Relaxed structures from a DFT study of RhF3 adsorbed on Rh(111)

They can include metastable forms and reference structures, such as a clean host or a free molecule. Learned potentials proposed many of the starting structures, and made any amorphous part.

A slab (F3Rh65), relaxed in rev-vdW-DF2 with the first 32 atoms held:
68
Lattice="10.7803 0 0 -5.3901 9.336 0 0 0 22.5" pbc="T T F"
Rh 0 1.556 6
Rh 2.695 1.556 6
Rh 5.39 1.556 6
Rh 8.085 1.556 6
Rh -1.347 3.89 6
Rh 1.347 3.89 6
Rh 4.043 3.89 6
Rh 6.738 3.89 6
Rh -2.695 6.224 6
Rh 0 6.224 6
Rh 2.695 6.224 6
Rh 5.39 6.224 6
Rh -4.043 8.558 6
Rh -1.348 8.558 6
Rh 1.348 8.558 6
Rh 4.043 8.558 6
Rh 1.347 0.778 8.2
Rh 4.043 0.778 8.2
Rh 6.738 0.778 8.2
Rh 9.433 0.778 8.2
Rh 0 3.112 8.2
Rh 2.695 3.112 8.2
Rh 5.39 3.112 8.2
Rh 8.085 3.112 8.2
Rh -1.347 5.446 8.2
Rh 1.347 5.446 8.2
Rh 4.043 5.446 8.2
Rh 6.738 5.446 8.2
Rh -2.695 7.78 8.2
Rh 0 7.78 8.2
Rh 2.695 7.78 8.2
Rh 5.39 7.78 8.2
Rh 2.7 0.004 10.385
Rh 5.387 0.002 10.37
Rh 10.777 0.003 10.362
Rh 1.36 2.327 10.387
Rh 4.042 2.328 10.385
Rh 6.729 2.328 10.369
Rh 9.425 2.335 10.357
Rh -0.005 4.674 10.356
Rh 2.69 4.67 10.362
Rh 5.385 4.669 10.36
Rh 8.077 4.673 10.362
Rh -1.346 7.012 10.369
Rh 1.341 7.02 10.381
Rh 4.037 7.005 10.362
Rh 6.734 7.006 10.36
Rh 2.677 9.332 10.381
Rh -0.033 1.567 12.525
Rh 8.088 1.571 12.523
Rh -1.36 3.897 12.525
Rh 1.322 3.913 12.525
Rh 4.033 3.922 12.524
Rh 6.73 3.893 12.528
Rh -2.701 6.229 12.528
Rh -0.012 6.213 12.523
Rh 2.694 6.216 12.524
Rh 5.386 6.227 12.527
Rh -4.075 8.551 12.524
Rh 4.05 8.563 12.524
Rh 2.651 1.581 12.572
Rh 5.381 1.618 12.586
Rh -1.406 8.535 12.586
Rh 1.374 8.543 12.574
Rh 4.747 0.373 14.616
F 2.994 1.382 14.625
F 1.1 8.706 14.643
F 4.694 0.407 16.501

A slab (F3Rh65), relaxed in rev-vdW-DF2 with the first 32 atoms held:
68
Lattice="10.7803 0 0 -5.3901 9.336 0 0 0 22.5" pbc="T T F"
Rh 0 1.556 6
Rh 2.695 1.556 6
Rh 5.39 1.556 6
Rh 8.085 1.556 6
Rh -1.347 3.89 6
Rh 1.347 3.89 6
Rh 4.043 3.89 6
Rh 6.738 3.89 6
Rh -2.695 6.224 6
Rh 0 6.224 6
Rh 2.695 6.224 6
Rh 5.39 6.224 6
Rh -4.043 8.558 6
Rh -1.348 8.558 6
Rh 1.348 8.558 6
Rh 4.043 8.558 6
Rh 1.347 0.778 8.2
Rh 4.043 0.778 8.2
Rh 6.738 0.778 8.2
Rh 9.433 0.778 8.2
Rh 0 3.112 8.2
Rh 2.695 3.112 8.2
Rh 5.39 3.112 8.2
Rh 8.085 3.112 8.2
Rh -1.347 5.446 8.2
Rh 1.347 5.446 8.2
Rh 4.043 5.446 8.2
Rh 6.738 5.446 8.2
Rh -2.695 7.78 8.2
Rh 0 7.78 8.2
Rh 2.695 7.78 8.2
Rh 5.39 7.78 8.2
Rh 0.001 0 10.377
Rh 5.38 0 10.357
Rh 8.079 0.003 10.355
Rh 1.344 2.335 10.36
Rh 4.039 2.338 10.359
Rh -1.353 2.361 10.399
Rh 6.732 2.357 10.386
Rh -2.7 4.676 10.386
Rh -0.006 4.669 10.351
Rh 2.694 4.668 10.36
Rh 5.391 4.677 10.384
Rh -4.046 7.006 10.356
Rh -1.359 6.999 10.375
Rh 1.319 6.991 10.399
Rh 4.042 7.006 10.364
Rh -2.711 9.332 10.381
Rh 5.384 1.539 12.522
Rh 8.08 1.54 12.526
Rh -0.005 1.557 12.524
Rh 2.7 1.56 12.525
Rh 1.379 3.871 12.512
Rh 4.022 3.881 12.528
Rh -2.719 6.249 12.531
Rh 2.699 6.229 12.525
Rh -1.34 8.576 12.524
Rh 1.336 8.56 12.525
Rh 4.012 8.566 12.522
Rh 6.723 3.847 12.577
Rh -1.313 3.873 12.563
Rh 0.01 6.214 12.565
Rh 5.335 6.225 12.565
Rh -4.057 8.596 12.575
F -0.723 5.093 14.246
Rh 6.718 6.234 14.623
F 6.739 4.241 14.674
F -4.074 8.229 14.687
